Relaxed structures: P63/m Si3N4(10-10) on Fm-3m K2O(111)

3 cells of Si3N4(10-10) on 4 of K2O(111), with [1-210] along [1-21]; the film is strained by +2.8% and +2.1% in the plane and −1.6% along its normal. The learned potential PET-MAD placed the film on the substrate, for up to three pairs of terminations. DFT then relaxed up to 6 Å on each side of the interface, with the rest of the substrate held and the rest of the film rigid, and the same atoms of each slab alone.

The interface (40 K, 72 N, 20 O and 54 Si atoms), relaxed in r2SCAN+rVV10:
186
Lattice="0 7.7545 0 -8.9541 0 0 0 0 50.4" pbc="T T F"
K -6.714 1.284 6.893
K -2.237 1.284 6.893
K -8.953 5.161 6.893
K -4.475 5.161 6.893
O -4.477 2.579 7.94
O 0 2.579 7.94
O -6.715 6.456 7.94
O -2.238 6.456 7.94
K -6.713 3.873 8.847
K -2.235 3.873 8.847
K -8.951 7.75 8.847
K -4.474 7.75 8.847
K -4.479 2.581 10.672
K -0.002 2.581 10.672
K -6.718 6.459 10.672
K -2.241 6.459 10.672
O -6.713 3.875 11.586
O -2.236 3.875 11.586
O -8.951 7.752 11.586
O -4.474 7.752 11.586
K -6.716 1.292 12.482
K -2.239 1.292 12.482
K -4.477 5.17 12.482
K 0 5.17 12.482
K -4.477 0 14.309
K 0 0 14.309
K -6.716 3.877 14.309
K -2.239 3.877 14.309
O -6.716 1.292 15.223
O -2.239 1.292 15.223
O -4.477 5.17 15.223
O 0 5.17 15.223
K -4.477 2.585 16.137
K 0 2.585 16.137
K -6.716 6.462 16.137
K -2.239 6.462 16.137
K -6.716 1.292 17.965
K -2.239 1.292 17.965
K -4.477 5.17 17.965
K 0 5.17 17.965
O -6.713 6.469 18.828
O -4.428 2.622 18.876
O -0.052 2.622 18.899
O -2.239 6.418 18.883
K -2.248 3.828 19.673
K -8.919 0.082 19.764
K -4.509 0.102 19.777
K -6.706 3.71 19.947
K -6.705 6.37 21.469
K -2.239 6.546 21.476
K -0.101 2.587 22.17
K -4.379 2.587 22.291
O -8.941 7.705 22.356
O -4.476 7.716 22.372
O -6.732 3.804 22.71
K -6.752 1.064 23.619
K -2.198 0.351 23.959
K -8.463 5.75 24.02
O -2.181 3.254 24.078
K -4.942 5.8 24.061
Si -2.175 3.278 25.667
N -6.653 6.989 26.112
N -3.663 7.005 26.161
N -0.684 7.005 26.16
N -3.665 4.125 26.282
N -0.683 4.127 26.28
N -8.135 1.669 26.437
N -5.163 1.672 26.446
N -2.175 1.689 26.404
Si -8.169 3.332 26.411
Si -5.129 3.336 26.437
N -6.649 4.11 26.391
Si -3.626 0.752 26.846
Si -0.72 0.754 26.842
Si -6.649 0.716 26.851
Si -3.634 5.711 27.183
Si -0.706 5.712 27.186
Si -6.651 5.753 27.214
N -8.146 5.537 28.134
N -5.151 5.534 28.134
N -2.172 5.573 28.148
N -6.65 0.684 28.592
N -3.662 0.715 28.599
N -0.68 0.715 28.597
Si -8.148 0.667 29.514
Si -5.15 0.666 29.513
Si -2.171 0.676 29.515
Si -8.147 5.404 29.868
Si -5.153 5.404 29.871
Si -2.171 5.411 29.864
N -6.651 4.56 30.29
N -3.663 4.56 30.295
N -0.681 4.562 30.302
N -8.139 2.13 30.472
N -5.16 2.131 30.468
N -2.172 2.13 30.485
N -8.142 7.015 30.542
N -5.156 7.015 30.543
N -2.171 7.021 30.545
Si -6.649 2.939 30.95
Si -3.664 2.939 30.95
Si -0.68 2.939 30.95
Si -8.141 7.218 32.266
Si -5.156 7.218 32.266
Si -2.172 7.218 32.266
N -6.649 0.275 32.749
N -3.664 0.275 32.749
N -0.679 0.275 32.749
N -6.649 3.139 32.669
N -3.664 3.139 32.669
N -0.679 3.139 32.669
N -8.14 5.594 32.917
N -5.156 5.594 32.917
N -2.171 5.594 32.917
Si -6.648 4.748 33.337
Si -3.664 4.748 33.337
Si -0.679 4.748 33.337
Si -6.649 1.739 33.706
Si -3.665 1.739 33.706
Si -0.68 1.739 33.706
N -8.142 1.726 34.628
N -5.157 1.726 34.628
N -2.172 1.726 34.628
N -6.648 4.554 35.061
N -3.663 4.554 35.061
N -0.679 4.554 35.061
Si -8.141 4.54 35.983
Si -5.156 4.54 35.983
Si -2.171 4.54 35.983
Si -8.142 1.532 36.351
Si -5.157 1.532 36.351
Si -2.172 1.532 36.351
N -6.649 0.686 36.77
N -3.664 0.686 36.77
N -0.68 0.686 36.77
N -8.141 6.005 36.94
N -5.156 6.005 36.94
N -2.172 6.005 36.94
N -8.141 3.141 37.019
N -5.156 3.141 37.019
N -2.171 3.141 37.019
Si -6.649 6.817 37.422
Si -3.664 6.817 37.422
Si -0.68 6.817 37.422
Si -8.141 3.34 38.738
Si -5.156 3.34 38.738
Si -2.172 3.34 38.738
N -6.649 7.019 39.149
N -3.664 7.019 39.149
N -0.679 7.019 39.149
N -6.649 4.14 39.222
N -3.664 4.14 39.222
N -0.68 4.14 39.222
N -8.142 1.715 39.375
N -5.157 1.715 39.375
N -2.172 1.715 39.375
Si -6.649 0.879 39.804
Si -3.664 0.879 39.804
Si -0.68 0.879 39.804
Si -6.649 5.607 40.17
Si -3.665 5.607 40.17
Si -0.68 5.607 40.17
N -8.142 5.564 41.083
N -5.157 5.564 41.083
N -2.172 5.564 41.083
N -6.648 0.779 41.541
N -3.663 0.779 41.541
N -0.679 0.779 41.541
Si -8.14 0.532 42.478
Si -5.156 0.532 42.478
Si -2.171 0.532 42.478
Si -8.142 5.562 42.844
Si -5.157 5.562 42.844
Si -2.173 5.562 42.844
N -6.65 4.603 43.222
N -3.666 4.603 43.222
N -0.681 4.603 43.222
N -8.142 2.173 43.337
N -5.157 2.173 43.337
N -2.173 2.173 43.337
Si -6.65 2.96 43.282
Si -3.665 2.96 43.282
Si -0.68 2.96 43.282
N -8.14 7.041 43.523
N -5.155 7.041 43.523
N -2.17 7.041 43.523

The strained slab of P63/m Si3N4(10-10) alone (72 N and 54 Si atoms), relaxed in r2SCAN+rVV10:
126
Lattice="0 7.7545 0 -8.9541 0 0 0 0 30.72" pbc="T T F"
N -6.686 4.222 6.748
N -3.62 4.222 6.748
N -6.598 7.144 6.721
N -3.708 7.144 6.721
N -0.676 7.077 6.671
N -0.676 4.193 6.771
Si -8.14 3.403 6.873
Si -2.167 3.403 6.873
N -8.14 1.768 7.069
N -2.167 1.768 7.069
N -5.153 1.903 7.217
Si -5.153 3.602 7.257
Si -0.676 0.781 7.394
Si -6.619 0.853 7.436
Si -3.688 0.853 7.436
Si -6.707 5.812 7.625
Si -3.6 5.812 7.625
Si -0.676 5.809 7.682
N -5.153 5.247 8.526
N -8.149 5.537 8.635
N -2.158 5.537 8.635
N -6.651 0.678 9.181
N -3.656 0.678 9.181
N -0.676 0.675 9.152
Si -8.144 0.616 10.063
Si -5.153 0.622 10.064
Si -2.162 0.617 10.063
Si -5.153 5.302 10.351
Si -8.144 5.351 10.365
Si -2.163 5.351 10.365
N -6.65 4.484 10.777
N -3.656 4.484 10.777
N -0.676 4.492 10.786
N -8.14 2.071 11.023
N -5.153 2.072 11.025
N -2.167 2.071 11.023
N -5.153 6.92 11.031
N -8.141 6.947 11.069
N -2.165 6.947 11.069
Si -6.645 2.877 11.472
Si -3.661 2.877 11.472
Si -0.676 2.877 11.472
Si -8.138 7.155 12.789
Si -5.153 7.155 12.789
Si -2.168 7.155 12.789
N -6.645 3.076 13.192
N -3.661 3.076 13.192
N -0.676 3.076 13.192
N -6.645 0.212 13.271
N -3.66 0.212 13.271
N -0.676 0.212 13.271
N -8.137 5.531 13.44
N -5.152 5.531 13.44
N -2.168 5.531 13.44
Si -6.645 4.685 13.86
Si -3.66 4.685 13.86
Si -0.675 4.685 13.86
Si -6.646 1.677 14.228
Si -3.661 1.677 14.228
Si -0.676 1.677 14.228
N -8.138 1.664 15.15
N -5.153 1.664 15.15
N -2.169 1.664 15.15
N -6.645 4.492 15.583
N -3.66 4.492 15.583
N -0.675 4.492 15.583
Si -8.137 4.478 16.505
Si -5.152 4.478 16.505
Si -2.168 4.478 16.505
Si -8.138 1.469 16.873
Si -5.153 1.469 16.873
Si -2.169 1.469 16.873
N -6.646 0.623 17.293
N -3.661 0.623 17.293
N -0.676 0.623 17.293
N -8.137 3.078 17.541
N -5.153 3.078 17.541
N -2.168 3.078 17.541
N -8.138 5.942 17.462
N -5.153 5.942 17.462
N -2.168 5.942 17.462
Si -6.645 6.754 17.944
Si -3.661 6.754 17.944
Si -0.676 6.754 17.944
Si -8.138 3.278 19.261
Si -5.153 3.278 19.261
Si -2.168 3.278 19.261
N -6.646 4.077 19.745
N -3.661 4.077 19.745
N -0.676 4.077 19.745
N -6.645 6.956 19.671
N -3.661 6.956 19.671
N -0.676 6.956 19.671
N -8.138 1.652 19.898
N -5.153 1.652 19.898
N -2.169 1.652 19.898
Si -6.646 0.817 20.327
Si -3.661 0.817 20.327
Si -0.676 0.817 20.327
Si -6.646 5.544 20.693
Si -3.661 5.544 20.693
Si -0.676 5.544 20.693
N -8.138 5.502 21.605
N -5.153 5.502 21.605
N -2.169 5.502 21.605
N -6.645 0.716 22.063
N -3.66 0.716 22.063
N -0.675 0.716 22.063
Si -8.137 0.47 23
Si -5.152 0.47 23
Si -2.168 0.47 23
Si -8.139 5.499 23.366
Si -5.154 5.499 23.366
Si -2.169 5.499 23.366
N -6.647 4.541 23.744
N -3.662 4.541 23.744
N -0.677 4.541 23.744
Si -6.646 2.898 23.805
Si -3.662 2.898 23.805
Si -0.677 2.898 23.805
N -8.139 2.111 23.859
N -5.154 2.111 23.859
N -2.169 2.111 23.859
N -8.136 6.978 24.045
N -5.151 6.978 24.045
N -2.167 6.978 24.045
